Relaxed point defects in Th5N4H8 (P-1)

Each is one defect in a periodic cell, named by the atoms that it adds and removes. Nearby atoms may have rearranged, and its site needn't be the most stable one. Unless it was free, the lattice is the bulk crystal's, which may come from another functional.

One N vacancy (H64N31Th40), relaxed in r2SCAN:
135
Lattice="-6.9873 -7.9167 0.0007 -6.9874 7.9167 0.0002 1.1976 1.9784 -16.4956" pbc="T T T"
H -4.628 -3.957 -15.777
H -4.627 -0.001 -15.773
H -8.125 5.935 -15.774
H -8.1 -1.982 -15.746
H -8.125 1.988 -15.741
H -1.139 1.965 -15.738
H -4.637 3.949 -15.749
H -4.638 7.924 -15.747
Th -3.472 -1.967 -14.753
Th -6.949 -3.952 -14.65
Th -10.451 1.974 -14.656
Th -6.949 3.964 -14.654
Th -6.964 -0.017 -14.636
Th -3.461 1.967 -14.65
Th -3.475 5.949 -14.647
Th -6.971 7.9 -14.634
N -5.778 -5.938 -14.104
N -5.703 -1.983 -14.055
N -9.275 0.005 -14.111
N -5.777 1.964 -14.103
N -9.303 4.02 -14.067
N -2.286 3.959 -14.118
N -5.796 5.934 -14.097
N -2.323 -0.064 -14.049
N -6.971 -3.944 -12.273
N -6.974 -0.029 -12.255
N -10.438 1.992 -12.276
N -3.452 1.98 -12.273
N -6.966 3.936 -12.275
N -3.479 5.943 -12.265
N -6.969 7.931 -12.254
Th -5.777 -5.933 -11.733
Th -9.286 0 -11.658
Th -5.778 1.952 -11.733
Th -9.229 3.895 -11.734
Th -2.301 3.978 -11.734
Th -5.784 5.927 -11.659
Th -5.865 -1.994 -11.636
Th -2.238 0.09 -11.637
H -4.615 -0.023 -10.665
H -8.147 5.925 -10.659
H -4.607 -4.077 -10.604
H -8.135 -1.992 -10.616
H -11.621 0.014 -10.63
H -8.109 2.114 -10.561
H -1.124 2.136 -10.568
H -4.632 3.81 -10.579
H -2.881 -0.965 -9.479
H -4.683 -2.214 -9.447
H -9.88 -0.989 -9.426
H -6.391 -0.986 -9.444
H -8.184 0.238 -9.397
H -1.169 0.248 -9.412
H -4.679 5.695 -9.404
H -6.383 6.915 -9.439
H -5.843 -6.087 -9.104
H -6.914 -3.786 -9.106
H -10.406 1.811 -9.102
H -5.839 1.817 -9.103
H -3.414 1.804 -9.116
H -9.331 4.103 -9.116
H -6.918 4.112 -9.098
H -2.354 4.113 -9.098
Th -8.127 -1.765 -8.284
Th -11.621 -0.214 -8.29
Th -4.623 -0.216 -8.308
Th -8.127 6.147 -8.308
Th -4.648 -4.168 -8.216
Th -8.141 2.188 -8.194
Th -1.153 2.2 -8.199
Th -4.653 3.741 -8.203
H -10.43 -2.134 -7.402
H -5.849 -2.143 -7.432
H -3.434 -2.137 -7.425
H -6.924 0.146 -7.405
H -9.355 0.159 -7.403
H -2.366 0.154 -7.432
H -5.868 5.773 -7.421
H -6.935 8.069 -7.409
H -6.388 -4.934 -7.078
H -8.1 -3.719 -7.099
H -11.588 1.745 -7.114
H -4.597 1.733 -7.116
H -9.885 2.969 -7.08
H -6.389 2.969 -7.068
H -2.898 2.969 -7.075
H -8.096 4.2 -7.113
H -4.656 -3.943 -5.89
H -8.153 -1.833 -5.929
H -4.661 -0.151 -5.948
H -11.651 -0.147 -5.935
H -8.153 1.968 -5.872
H -1.164 1.965 -5.877
H -4.656 3.97 -5.881
H -8.157 6.088 -5.949
Th -6.997 -3.951 -4.819
Th -10.49 1.971 -4.821
Th -3.502 1.971 -4.817
Th -6.994 3.967 -4.819
Th -10.489 -1.989 -4.742
Th -3.503 -1.988 -4.75
Th -6.996 0.012 -4.746
Th -6.997 7.924 -4.748
N -5.815 -5.934 -4.227
N -9.309 -3.963 -4.22
N -5.82 -1.976 -4.211
N -9.314 -0.002 -4.207
N -2.327 -0.004 -4.209
N -5.813 1.985 -4.222
N -9.308 3.955 -4.227
N -5.82 5.939 -4.208
N -6.998 -3.957 -2.376
N -10.494 -1.984 -2.366
N -3.507 -1.984 -2.372
N -7 0.007 -2.37
N -10.49 1.976 -2.377
N -3.503 1.976 -2.375
N -6.996 3.959 -2.377
N -7.001 7.92 -2.371
Th -5.813 -5.929 -1.851
Th -9.303 3.946 -1.851
Th -9.304 -3.971 -1.841
Th -5.828 -1.982 -1.838
Th -9.319 0.006 -1.83
Th -2.332 0.004 -1.83
Th -5.81 1.991 -1.843
Th -5.827 5.931 -1.83
H -8.152 -5.94 -0.693
H -4.659 -3.96 -0.724
H -8.151 -1.981 -0.688
H -11.643 0.001 -0.695
H -4.655 -0.001 -0.693
H -8.152 1.98 -0.695
H -4.659 3.959 -0.694
H -8.153 5.934 -0.689
